Relaxed structures: P4/nmm PbClF(001) on Pa-3 PtP2(100)

2 cells of PbClF(001) on 1 of PtP2(100), with [1-10] along [010]; the film is strained by −1.2% and −1.2% in the plane and +1.7% along its normal. The learned potential PET-MAD placed the film on the substrate, for up to three pairs of terminations. DFT then relaxed up to 6 Å on each side of the interface, with the rest of the substrate held and the rest of the film rigid, and the same atoms of each slab alone.

The interface (12 Cl, 12 F, 32 P, 12 Pb and 16 Pt atoms), relaxed in r2SCAN+rVV10:
84
Lattice="5.7128 0 0 0 5.7128 0 0 0 57.6" pbc="T T F"
P 5.02 0.727 7.286
P 3.548 3.588 7.291
Pt 2.9 0.003 7.969
Pt 5.668 2.86 7.966
P 2.221 2.241 8.389
P 0.633 5.098 8.391
P 5.078 2.217 10.112
P 3.492 5.073 10.114
Pt 2.852 2.851 10.724
Pt 0.004 5.709 10.725
P 2.219 0.636 11.332
P 0.638 3.492 11.331
P 5.085 0.628 12.936
P 3.484 3.484 12.936
Pt 2.856 0 13.564
Pt 0 2.856 13.564
P 2.228 2.228 14.192
P 0.628 5.085 14.192
P 5.085 2.228 15.793
P 3.484 5.085 15.793
Pt 0 0 16.421
Pt 2.856 2.856 16.421
P 2.228 0.628 17.049
P 0.628 3.484 17.049
P 5.085 0.628 18.649
P 3.484 3.484 18.649
Pt 2.856 0 19.277
Pt 0 2.856 19.277
P 2.228 2.228 19.905
P 0.628 5.085 19.905
P 5.085 2.228 21.506
P 3.484 5.085 21.506
Pt 0 0 22.134
Pt 2.856 2.856 22.134
P 2.228 0.628 22.762
P 0.628 3.484 22.762
P 5.078 0.632 24.365
P 3.491 3.489 24.365
Pt 5.711 2.854 24.996
Pt 2.857 5.71 24.996
P 2.232 2.22 25.621
P 0.624 5.077 25.622
P 5.085 2.216 27.229
P 3.484 5.073 27.23
Pt 2.816 2.817 27.749
Pt 0.04 5.673 27.75
P 2.235 0.63 28.452
P 0.621 3.486 28.452
Cl 5.403 0.49 30.308
Cl 3.166 3.346 30.307
Pb 2.811 0.449 31.5
Pb 0.045 3.305 31.5
F 1.431 1.875 33.004
F 4.279 1.872 32.979
F 1.425 4.731 33.004
F 4.289 4.728 32.98
Pb 5.695 0.446 34.505
Pb 2.874 3.302 34.506
Cl 2.856 0.447 35.565
Cl 0 3.303 35.565
Cl 0.001 0.448 37.73
Cl 2.857 3.304 37.73
Pb 2.855 0.448 38.803
Pb 5.711 3.304 38.803
F 1.425 1.873 40.308
F 4.284 1.874 40.307
F 1.427 4.73 40.307
F 4.282 4.729 40.308
Pb 0 0.45 41.812
Pb 2.857 3.306 41.812
Cl 2.856 0.447 42.884
Cl 0 3.303 42.884
Cl 0.001 0.448 45.05
Cl 2.857 3.304 45.05
Pb 2.856 0.45 46.14
Pb 5.712 3.307 46.14
F 1.429 1.877 47.645
F 4.288 1.877 47.649
F 1.431 4.734 47.649
F 4.286 4.734 47.645
Pb 0 0.453 49.163
Pb 2.857 3.309 49.163
Cl 2.867 0.452 50.282
Cl 0.011 3.309 50.282

The strained slab of P4/nmm PbClF(001) alone (12 Cl, 12 F and 12 Pb atoms), relaxed in r2SCAN+rVV10:
36
Lattice="5.7128 0 0 0 5.7128 0 0 0 33.6" pbc="T T F"
Cl 0.001 0.465 6.867
Cl 2.855 3.321 6.869
Pb 2.854 0.464 7.976
Pb 5.708 3.322 7.976
F 1.426 1.892 9.475
F 4.282 1.892 9.475
F 1.426 4.749 9.473
F 4.282 4.748 9.477
Pb 5.71 0.464 10.976
Pb 2.854 3.32 10.976
Cl 2.854 0.464 12.055
Cl 5.711 3.32 12.055
Cl 5.712 0.465 14.221
Cl 2.856 3.321 14.221
Pb 2.853 0.464 15.293
Pb 5.71 3.321 15.293
F 1.424 1.889 16.799
F 4.282 1.891 16.798
F 1.425 4.747 16.798
F 4.28 4.746 16.799
Pb 5.711 0.466 18.303
Pb 2.855 3.323 18.303
Cl 2.854 0.464 19.374
Cl 5.711 3.32 19.374
Cl 5.712 0.465 21.54
Cl 2.856 3.321 21.54
Pb 2.854 0.467 22.63
Pb 5.71 3.323 22.63
F 1.428 1.894 24.136
F 4.286 1.894 24.14
F 1.43 4.751 24.14
F 4.284 4.75 24.136
Pb 5.711 0.47 25.653
Pb 2.855 3.326 25.653
Cl 2.866 0.469 26.772
Cl 0.009 3.326 26.772
